Relaxed structures: I41/amd MoB(001) on Pmc21 AlGaN2(010) [wurtzite (10-10)]

5 cells of MoB(001) on 3 of AlGaN2(010), with [010] along [100]; the film is strained by +0.9% and −2.0% in the plane and +0.6% along its normal. The learned potential PET-MAD placed the film on the substrate, for up to three pairs of terminations. DFT then relaxed up to 6 Å on each side of the interface, with the rest of the substrate held and the rest of the film rigid, and the same atoms of each slab alone.

The interface (24 Al, 30 B, 24 Ga, 30 Mo and 48 N atoms), relaxed in r2SCAN+rVV10:
156
Lattice="3.1415 0 0 0 15.2632 0 0 0 46.08" pbc="T T F"
N 0 1.965 6.573
N 0 7.053 6.573
N 0 12.14 6.573
Ga 3.141 0.17 6.787
Ga 3.141 5.258 6.787
Ga 3.141 10.345 6.787
Al 1.572 2.531 7.335
Al 1.572 7.619 7.335
Al 1.572 12.707 7.335
N 1.571 4.422 7.442
N 1.571 9.51 7.442
N 1.571 14.598 7.442
N 1.57 1.895 9.177
N 1.57 6.983 9.177
N 1.57 12.07 9.177
Al 1.571 0.012 9.261
Al 1.571 5.1 9.261
Al 1.571 10.187 9.261
Ga 3.141 2.53 10.105
N 3.141 4.499 10.087
Ga 3.141 7.618 10.105
N 3.141 9.587 10.087
Ga 3.141 12.706 10.105
N 3.141 14.674 10.087
Ga 0 0.002 11.944
Ga 0 5.09 11.944
Ga 0 10.178 11.944
N 0 1.963 11.974
N 0 7.051 11.974
N 0 12.139 11.974
Al 1.571 2.544 12.846
Al 1.571 7.632 12.846
Al 1.571 12.72 12.846
N 1.571 4.433 12.883
N 1.571 9.52 12.883
N 1.571 14.608 12.883
Al 1.571 0 14.648
N 1.571 1.889 14.611
Al 1.571 5.088 14.648
N 1.571 6.976 14.611
Al 1.571 10.176 14.648
N 1.571 12.064 14.611
Ga 0 2.546 15.549
N 0 4.507 15.52
Ga 0 7.634 15.549
N 0 9.595 15.52
Ga 0 12.722 15.549
N 0 14.683 15.52
Ga 0 0.002 17.38
N 0 1.963 17.409
Ga 0 5.09 17.38
N 0 7.051 17.409
Ga 0 10.178 17.38
N 0 12.139 17.409
Al 1.571 2.544 18.281
N 1.571 4.433 18.318
Al 1.571 7.632 18.281
N 1.571 9.52 18.318
Al 1.571 12.72 18.281
N 1.571 14.608 18.318
N 1.571 1.889 20.046
N 1.571 6.976 20.046
N 1.571 12.064 20.046
Al 1.571 0 20.083
Al 1.571 5.088 20.083
Al 1.571 10.176 20.083
Ga 0 2.546 20.984
N 0 4.507 20.955
Ga 0 7.634 20.984
N 0 9.595 20.955
Ga 0 12.722 20.984
N 0 14.683 20.955
Ga 0.031 0.011 22.784
N 0.006 1.981 22.831
N 3.105 7.036 22.838
Ga 0.021 10.168 22.822
N 0.036 12.119 22.809
Ga 3.076 5.09 22.859
Al 1.574 2.551 23.713
Al 1.536 7.639 23.705
Al 1.61 12.693 23.67
N 1.606 14.584 23.666
N 1.593 9.522 23.758
N 1.481 4.434 23.883
N 1.653 1.833 25.402
N 1.492 6.92 25.448
N 1.655 12.106 25.429
Al 1.667 15.178 25.418
Al 1.645 10.207 25.562
Al 1.317 5.082 25.678
N 0.082 9.529 26.328
N 0.104 14.843 26.321
Ga 3.069 7.64 26.36
Ga 0.086 12.747 26.438
Ga 0.085 1.862 26.489
N 2.829 4.687 26.851
B 1.936 4.68 28.072
B 1.808 1.619 28.388
B 1.808 7.713 28.391
Mo 0.201 9.327 28.529
B 1.785 10.837 28.48
B 1.79 13.745 28.491
Mo 0.208 0.008 28.579
Mo 0.273 3.199 28.697
Mo 0.276 6.155 28.732
Mo 0.226 12.297 28.922
Mo 1.844 1.611 30.627
Mo 1.853 4.67 30.591
Mo 1.842 7.737 30.63
Mo 1.824 10.715 30.713
Mo 1.824 13.886 30.711
B 0.263 0.111 31.35
B 0.275 3.136 31.305
B 0.276 6.207 31.295
B 0.255 12.299 31.344
B 0.263 9.233 31.352
B 0.276 4.67 32.319
B 0.27 1.625 32.356
B 0.27 7.716 32.356
B 0.26 10.769 32.402
B 0.26 13.834 32.4
Mo 1.837 0.105 33.121
Mo 1.843 3.158 33.072
Mo 1.844 6.183 33.068
Mo 1.838 9.233 33.123
Mo 1.832 12.301 33.122
Mo 0.266 1.618 34.879
Mo 0.266 4.67 34.879
Mo 0.266 7.723 34.879
Mo 0.266 10.776 34.879
Mo 0.266 13.829 34.879
B 1.836 0.09 35.581
B 1.836 3.143 35.581
B 1.836 6.196 35.581
B 1.836 9.248 35.581
B 1.836 12.301 35.581
B 0.265 0.089 36.656
B 0.265 3.142 36.656
B 0.265 6.195 36.656
B 0.265 9.247 36.656
B 0.265 12.3 36.656
Mo 1.837 1.616 37.295
Mo 1.837 4.669 37.295
Mo 1.837 7.721 37.295
Mo 1.837 10.774 37.295
Mo 1.837 13.826 37.295
Mo 0.266 0.092 39.204
Mo 0.266 3.144 39.204
Mo 0.266 6.197 39.204
Mo 0.266 9.25 39.204
Mo 0.266 12.302 39.204
B 1.838 1.621 39.533
B 1.838 4.673 39.533
B 1.838 7.726 39.533
B 1.838 10.778 39.533
B 1.838 13.831 39.533

The strained slab of I41/amd MoB(001) alone (30 B and 30 Mo atoms), relaxed in r2SCAN+rVV10:
60
Lattice="3.1415 0 0 0 15.2632 0 0 0 25.6" pbc="T T F"
B 1.83 1.608 7.202
B 1.83 4.66 7.202
B 1.83 7.713 7.202
B 1.83 10.766 7.202
B 1.83 13.818 7.202
Mo 0.259 0.082 7.62
Mo 0.259 3.134 7.62
Mo 0.259 6.187 7.62
Mo 0.259 9.239 7.62
Mo 0.259 12.292 7.62
Mo 1.83 1.607 9.471
Mo 1.83 4.66 9.471
Mo 1.83 7.713 9.471
Mo 1.83 10.765 9.471
Mo 1.83 13.818 9.471
B 0.259 0.081 10.151
B 0.259 3.134 10.151
B 0.259 6.187 10.151
B 0.259 9.239 10.151
B 0.259 12.292 10.151
B 0.259 1.608 11.194
B 0.259 4.66 11.194
B 0.259 7.713 11.194
B 0.259 10.765 11.194
B 0.259 13.818 11.194
Mo 1.83 0.081 11.908
Mo 1.83 3.134 11.908
Mo 1.83 6.186 11.908
Mo 1.83 9.239 11.908
Mo 1.83 12.292 11.908
Mo 0.259 1.608 13.693
Mo 0.259 4.66 13.693
Mo 0.259 7.713 13.693
Mo 0.259 10.766 13.693
Mo 0.259 13.818 13.693
B 1.829 0.08 14.395
B 1.829 3.133 14.395
B 1.829 6.186 14.395
B 1.829 9.238 14.395
B 1.829 12.291 14.395
B 0.259 0.079 15.47
B 0.259 3.132 15.47
B 0.259 6.185 15.47
B 0.259 9.237 15.47
B 0.259 12.29 15.47
Mo 1.83 1.606 16.109
Mo 1.83 4.658 16.109
Mo 1.83 7.711 16.109
Mo 1.83 10.764 16.109
Mo 1.83 13.816 16.109
Mo 0.259 0.082 18.017
Mo 0.259 3.134 18.017
Mo 0.259 6.187 18.017
Mo 0.259 9.239 18.017
Mo 0.259 12.292 18.017
B 1.831 1.61 18.347
B 1.831 4.663 18.347
B 1.831 7.716 18.347
B 1.831 10.768 18.347
B 1.831 13.821 18.347
